Relaxed crystal structures

Zn2ZrGeN4 (P-3m1), relaxed in r2SCAN:
{"group": "P-3m1", "cell": {"a": 3.15, "c": 10.628}, "sites": [["Zn", "2d", "1/3", "2/3", 0.2337], ["Zr", "1a", 0, 0, 0], ["Ge", "1b", 0, 0, 0.5], ["N", "2d", "1/3", "2/3", 0.4077], ["N", "2d", "1/3", "2/3", 0.8842]]}

Zn2ZrGeN4 (Pc), relaxed in r2SCAN:
{"group": "Pc", "cell": {"a": 10.473, "b": 6.495, "c": 5.574, "beta": 90.35}, "sites": [["Zr", "2a", -0.005, 0.1217, 0.6729], ["Zr", "2a", 0, 0.6284, 0.6667], ["N", "2a", 0.1245, 0.1246, 0.3395], ["N", "2a", 0.1258, 0.6253, 0.3409], ["Zn", "2a", 0.2266, 0.123, 0.01], ["Zn", "2a", 0.224, 0.6276, 0.0089], ["N", "2a", 0.4146, 0.1077, 0.026], ["N", "2a", 0.4056, 0.6384, 0.9933], ["Ge", "2a", 0.4689, 0.1298, 0.3522], ["Zn", "2a", 0.4655, 0.6221, 0.3373], ["N", "2a", 0.6485, 0.1405, 0.3579], ["N", "2a", 0.6616, 0.609, 0.3238], ["Zn", "2a", 0.7113, 0.1278, 0.0078], ["Ge", "2a", 0.7136, 0.6205, 0.0031], ["N", "2a", 0.9038, 0.1264, 0.0064], ["N", "2a", 0.8933, 0.625, 0.0013]]}

Zn2ZrGeN4 (Pc), relaxed in r2SCAN:
{"group": "Pn", "cell": {"a": 6.563, "b": 5.76, "c": 5.283, "beta": 89.85}, "sites": [["Ge", "2a", 0, 0.8356, 0], ["Zn", "2a", 0.4991, 0.8429, -0.0018], ["Zr", "2a", 0.2484, 0.3358, -0.0043], ["Zn", "2a", 0.751, 0.3238, -0.0007], ["N", "2a", 0.0012, 0.8286, 0.3523], ["N", "2a", 0.4984, 0.8601, 0.3862], ["N", "2a", 0.2666, 0.3257, 0.3911], ["N", "2a", 0.7324, 0.3184, 0.3855]]}

Zn2ZrGeN4 (Pc), relaxed in r2SCAN:
{"group": "Pc", "cell": {"a": 20.926, "b": 6.499, "c": 5.574, "beta": 90.2}, "sites": [["Zr", "2a", -0.001, 0.1221, 0.673], ["Zr", "2a", 0.0014, 0.6283, 0.6672], ["N", "2a", 0.0643, 0.1268, 0.3407], ["N", "2a", 0.0641, 0.6238, 0.3394], ["Zn", "2a", 0.114, 0.1239, 0.0074], ["Zn", "2a", 0.1144, 0.6257, 0.0091], ["N", "2a", 0.2053, 0.1255, 0.0066], ["N", "2a", 0.2058, 0.6245, 0.0062], ["Zr", "2a", 0.2541, 0.1247, 0.6718], ["Zr", "2a", 0.2544, 0.6252, 0.6718], ["N", "2a", 0.318, 0.1231, 0.3403], ["N", "2a", 0.3189, 0.6266, 0.3425], ["Zn", "2a", 0.3688, 0.1246, 0.0103], ["Zn", "2a", 0.3679, 0.6263, 0.0087], ["N", "2a", 0.4628, 0.1084, 0.0251], ["N", "2a", 0.459, 0.6383, 0.9932], ["Ge", "2a", 0.4897, 0.1286, 0.3511], ["Zn", "2a", 0.4893, 0.6224, 0.3372], ["N", "2a", 0.5793, 0.1382, 0.356], ["N", "2a", 0.5884, 0.6097, 0.3241], ["Zn", "2a", 0.6125, 0.1263, 0.0087], ["Ge", "2a", 0.6125, 0.6248, -0.0002], ["N", "2a", 0.7112, 0.1082, 0.0265], ["N", "2a", 0.702, 0.6412, 0.9905], ["Ge", "2a", 0.7363, 0.1246, 0.35], ["Zn", "2a", 0.7337, 0.626, 0.34], ["N", "2a", 0.8262, 0.1424, 0.3609], ["N", "2a", 0.8317, 0.6084, 0.3248], ["Zn", "2a", 0.8568, 0.1276, 0.0098], ["Ge", "2a", 0.8583, 0.6198, 0.0046], ["N", "2a", 0.9535, 0.1261, 0.007], ["N", "2a", 0.9482, 0.6248, 0.0027]]}

Zn2ZrGeN4 (Cm), relaxed in r2SCAN:
{"group": "Cm", "cell": {"a": 5.603, "b": 9.711, "c": 10.465, "beta": 90.32}, "sites": [["Zr", "2a", 0.66, 0, 0], ["Zr", "4b", 0.6648, 0.3311, 0], ["N", "2a", 0.3315, 0, 0.1354], ["N", "4b", 0.3323, 0.3336, 0.1307], ["Zn", "2a", -0.0031, 0, 0.2249], ["Zn", "4b", 0.0011, 0.3318, 0.2277], ["N", "2a", 0.97, 0, 0.411], ["N", "4b", 0.0165, 0.318, 0.4161], ["Zn", "2a", 0.3331, 0, 0.4742], ["Ge", "4b", 0.3367, 0.3352, 0.4765], ["N", "2a", 0.3126, 0, 0.6607], ["N", "4b", 0.3415, 0.3435, 0.6529], ["Ge", "2a", 0.005, 0, 0.7141], ["Zn", "4b", -0.0049, 0.3361, 0.7172], ["N", "2a", -0.0065, 0, 0.8948], ["N", "4b", -0.0035, 0.3328, 0.9098]]}

Zn2ZrGeN4 (P21/c), relaxed in r2SCAN:
{"group": "P2_1/c", "cell": {"a": 11.196, "b": 6.588, "c": 5.642, "beta": 100.29}, "sites": [["Zr", "4e", -0.006, 0.875, 0.2573], ["N", "4e", 0.1076, 0.8756, 0.957], ["N", "4e", 0.097, 0.3747, 0.9463], ["Ge", "4e", 0.2693, 0.8738, 0.0158], ["Zn", "4e", 0.271, 0.3689, 0.0004], ["N", "4e", 0.3301, 0.8551, 0.7162], ["N", "4e", 0.3393, 0.3945, 0.6795], ["Zn", "4e", 0.4965, 0.8788, 0.7658]]}

Zn2ZrGeN4 (Pm), relaxed in r2SCAN:
{"group": "Pm", "cell": {"a": 10.485, "b": 3.203, "c": 5.642, "beta": 89.5}, "sites": [["Zr", "1a", -0.004, 0, 0.66], ["Zr", "1b", -0.0002, 0.5, 0.1674], ["N", "1a", 0.1251, 0, 0.3243], ["N", "1b", 0.1259, 0.5, 0.8237], ["Zn", "1a", 0.2254, 0, -0.0134], ["Zn", "1b", 0.226, 0.5, 0.4896], ["N", "1a", 0.407, 0, 0.0005], ["N", "1b", 0.4135, 0.5, 0.4684], ["Ge", "1a", 0.4678, 0, 0.3027], ["Zn", "1b", 0.4676, 0.5, 0.8211], ["N", "1a", 0.647, 0, 0.3013], ["N", "1b", 0.6636, 0.5, 0.8376], ["Ge", "1a", 0.7138, 0, -0.0078], ["Zn", "1b", 0.7121, 0.5, 0.4882], ["N", "1a", 0.893, 0, -0.0018], ["N", "1b", 0.9048, 0.5, 0.4918]]}

Zn2ZrGeN4 (Pmn21), relaxed in r2SCAN:
{"group": "Pmn2_1", "cell": {"a": 6.694, "b": 5.638, "c": 5.265}, "sites": [["Ge", "2a", 0, 0.8194, 0], ["Zr", "2a", 0, 0.1661, 0.4939], ["Zn", "4b", 0.2486, 0.33, -0.0022], ["N", "2a", 0, 0.8243, 0.3545], ["N", "2a", 0, 0.1368, 0.8883], ["N", "4b", 0.2685, 0.3273, 0.3859]]}

Zn2ZrGeN4 (Cc), relaxed in r2SCAN:
{"group": "Cc", "cell": {"a": 20.89, "b": 6.506, "c": 5.581, "beta": 90.32}, "sites": [["Zn", "4a", 0, 0.122, 0], ["Zn", "4a", 0.1196, 0.3747, 0.8317], ["Zn", "4a", 0.1212, 0.1251, 0.3328], ["Zn", "4a", 0.377, 0.1273, 0.3299], ["Zr", "4a", 0.2351, 0.1221, 0.0015], ["Zr", "4a", 0.234, 0.3716, 0.4958], ["Ge", "4a", 0.3759, 0.3792, 0.834], ["Ge", "4a", 0.4984, 0.1296, 0.9852], ["N", "4a", 0.0252, 0.3919, 0.8117], ["N", "4a", 0.03, 0.1385, 0.3435], ["N", "4a", 0.1702, 0.1281, 0.6691], ["N", "4a", 0.1707, 0.3774, 0.1639], ["N", "4a", 0.2807, 0.1254, 0.3357], ["N", "4a", 0.2863, 0.3737, 0.8359], ["N", "4a", 0.4015, 0.391, 0.5131], ["N", "4a", 0.4083, 0.1407, 0.9796]]}
